Relaxed surfaces of LiTi16O9C14Ta5 (P1)

Miller indices refer to the conventional cell with roughly a = 5.3 Å, b = 5.3 Å, c = 19.6 Å, alpha = 92.6°, beta = 84.9°, gamma = 120.0°. A slab's termination, or an adsorbate's site, needn't be the most stable one. Unless it was free, the lattice is the bulk crystal's, which may come from another functional.

A (-123) slab (70 C, 5 Li, 45 O, 25 Ta and 80 Ti atoms), relaxed in r2SCAN with the first 85 atoms held:
225
Lattice="9.1718 0 0 -3.3889 21.4966 0 0 0 27.121" pbc="T T F"
Ti -1.772 19.666 11.298
C 1.309 10.208 11.512
C 4.381 10.212 11.537
C 7.453 10.219 11.542
O -0.281 21.121 11.481
O 2.996 21.169 11.607
O 5.793 21.167 11.706
Li 1.697 1.092 11.825
Ta 2.768 11.637 11.818
Ti 5.999 11.623 11.826
Ti 7.648 1.18 11.916
O 0.106 2.414 11.955
Ti -0.219 11.687 11.971
C -1.763 13.215 12.145
C 1.298 13.212 12.144
O 6.156 2.414 12.166
Ti 4.685 3.645 12.329
O 3.04 2.623 12.401
Ta -0.209 14.758 12.353
Ta 2.76 14.808 12.477
Ti 5.976 14.823 12.481
Ti 1.359 3.766 12.616
O 2.79 5.253 12.602
O -0.104 5.283 12.785
O 5.78 5.277 12.752
C -1.765 16.26 12.769
C 1.297 16.257 12.773
C 4.386 16.251 12.755
Ti 1.348 6.819 12.984
Ti 7.502 6.814 13.024
Ti 5.895 17.806 13.049
Ti 4.37 6.814 13.063
Ti -0.217 17.763 13.087
Ta 2.825 17.817 13.055
C -1.76 19.338 13.347
C -0.221 8.192 13.38
C 2.869 8.199 13.385
C 5.911 8.196 13.386
C 1.286 19.338 13.357
C 4.363 19.337 13.369
Ta 1.308 9.715 13.697
Ti 7.434 9.716 13.673
Ti 4.375 9.785 13.658
Ti -0.2 20.727 13.692
Ti 2.8 20.733 13.738
Ti 5.849 20.732 13.71
O 7.679 0.691 13.921
O 1.785 0.74 14.047
C -0.219 11.279 13.976
C 2.853 11.286 13.981
C 5.881 11.275 13.951
O 4.582 0.738 14.145
Li 6.269 2.159 14.265
Ta -1.832 12.704 14.258
Ti 1.399 12.69 14.265
Ti 3.048 2.247 14.355
O 4.678 3.481 14.394
Ti 4.353 12.754 14.411
O 1.556 3.481 14.606
C 2.809 14.282 14.585
C 5.87 14.279 14.583
O 7.612 3.69 14.84
Ti 0.085 4.712 14.768
Ta 4.363 15.825 14.792
Ta -1.839 15.875 14.917
Ti 1.376 15.89 14.92
O 7.362 6.32 15.041
Ti 5.931 4.833 15.055
O 1.18 6.344 15.192
O 4.468 6.35 15.225
C -0.214 17.318 15.194
C 2.807 17.327 15.208
C 5.869 17.324 15.212
Ti 5.92 7.886 15.424
Ti -0.23 7.881 15.502
Ti 2.902 7.881 15.463
Ti 4.355 18.83 15.526
Ta -1.775 18.884 15.494
Ti 1.295 18.873 15.489
C 1.311 9.263 15.825
C 4.351 9.259 15.819
C 7.441 9.266 15.825
C -0.237 20.404 15.808
C 2.812 20.405 15.786
C 5.858 20.405 15.796
O 3.279 0.53 7.364
Ti 5.966 12.855 7.639
O 3.016 3.36 7.723
Ta 2.791 12.815 7.665
C 4.36 14.134 7.811
C 1.398 14.177 7.849
Ti 4.377 1.972 7.878
C -1.87 14.223 7.872
Ti 1.866 1.784 7.97
O 5.915 3.31 8.035
O 0.206 3.125 8.08
Ti -0.24 15.595 8.273
Ta 2.838 15.719 8.308
Ti 5.877 15.71 8.283
Ti 7.415 4.728 8.354
Ti 1.372 4.758 8.412
C -0.182 6.078 8.435
C 1.291 17.194 8.447
Ti 4.443 4.775 8.453
C 2.9 6.137 8.472
C 5.958 6.13 8.482
C -1.757 17.203 8.454
C 4.368 17.233 8.454
Ta 1.348 7.591 8.922
Ti 4.405 7.616 8.916
Ti 7.469 7.567 8.905
Ti -0.215 18.532 8.9
Ti 5.856 18.606 8.929
C 2.867 9.129 9.047
C 5.932 9.121 9.046
C -0.189 9.175 8.993
Ti 2.826 18.597 8.969
O 4.295 19.969 9.226
O -1.598 20.089 9.18
O 1.245 20.069 9.233
Ti 3.091 0.08 9.417
Ti 1.398 10.472 9.441
Ta 7.396 10.484 9.451
Ti 4.387 10.566 9.466
O 4.839 1.314 9.565
C 2.771 12.124 9.605
C 5.936 12.118 9.599
Li 3.032 21.479 9.569
O 1.554 1.345 9.83
O 7.663 1.559 9.945
Ti 0.115 2.538 9.944
Ta 4.378 13.648 9.985
Ta -1.81 13.713 10.011
Ti 1.355 13.723 10.025
Ti 6.028 2.798 10.187
O 7.491 4.24 10.264
O 1.268 4.255 10.337
C -0.201 15.157 10.281
C 2.814 15.208 10.308
C 5.888 15.184 10.326
O 4.459 4.228 10.362
Ta -1.754 16.715 10.639
Ti 1.289 16.711 10.646
Ti -0.233 5.747 10.672
Ti 2.907 5.782 10.651
Ti 5.956 5.759 10.689
Ti 4.379 16.687 10.696
C 1.344 7.169 10.948
C -0.216 18.255 10.931
C 2.829 18.256 10.93
C 5.879 18.252 10.922
C 4.38 7.163 10.963
C 7.48 7.169 10.958
Ta 5.904 8.639 11.28
Ti -0.19 8.68 11.264
Ti 2.876 8.662 11.282
Ti 1.262 19.682 11.281
Ti 4.405 19.665 11.252
Ti 7.77 0.303 16.049
Ti 1.59 0.29 16.066
Ti 4.645 0.294 16.079
Ti -0.229 10.849 16.069
Ti 2.841 10.8 16.078
Ta 5.886 10.793 16.101
O 3.085 1.755 16.364
C -1.74 12.337 16.436
C 1.286 12.322 16.43
C 4.357 12.335 16.426
O 6.314 1.782 16.464
O 0.014 1.786 16.55
Li 1.57 3.22 16.623
Ta 2.767 13.795 16.68
Ti 5.957 13.761 16.685
Ti 7.605 3.438 16.823
O 0.022 4.565 16.815
Ti -0.237 13.839 16.811
O 6.106 4.622 17.053
O 2.91 4.684 17.13
C -1.801 15.352 17.073
C 1.281 15.356 17.06
Ti 4.646 5.885 17.282
Ta -0.233 16.952 17.264
Ta 2.704 16.98 17.418
Ti 6.014 17.015 17.444
Ti 1.25 5.968 17.538
O 2.778 7.355 17.481
O 5.749 7.442 17.535
O -0.062 7.411 17.571
C -1.756 18.447 17.7
C 1.261 18.436 17.707
Ti 7.433 8.947 17.839
Ti 1.314 8.989 17.82
Ti 4.359 8.994 17.85
C 4.378 18.367 17.814
Ti -0.251 19.945 17.837
Ta 2.796 19.984 17.825
Ti 5.895 19.99 17.846
C -1.796 21.428 18.237
Ti 3.15 1.316 18.28
Ti 6.176 1.331 18.346
C -0.242 10.299 18.301
C 2.835 10.32 18.311
C 5.894 10.302 18.296
C 1.273 21.418 18.253
C 4.339 21.462 18.311
Ti 0.112 1.362 18.396
Ti 4.354 11.856 18.45
Ti -1.744 11.847 18.47
Ta 1.278 11.867 18.47
O 7.548 2.782 18.645
O 1.716 2.665 18.789
Ti 3.015 4.142 18.876
C 2.817 13.328 18.935
C 5.889 13.333 18.892
C -0.237 13.388 18.946
O 4.437 2.687 18.955
Li 5.858 4.048 19.029
O 4.427 5.337 19.102
Ta -1.891 14.794 19.057
Ti 1.421 14.801 19.078
O 1.548 5.393 19.167
Ti 4.331 14.709 19.165
C 2.927 16.247 19.508
C 5.798 16.257 19.529
Ta 4.362 17.548 19.747
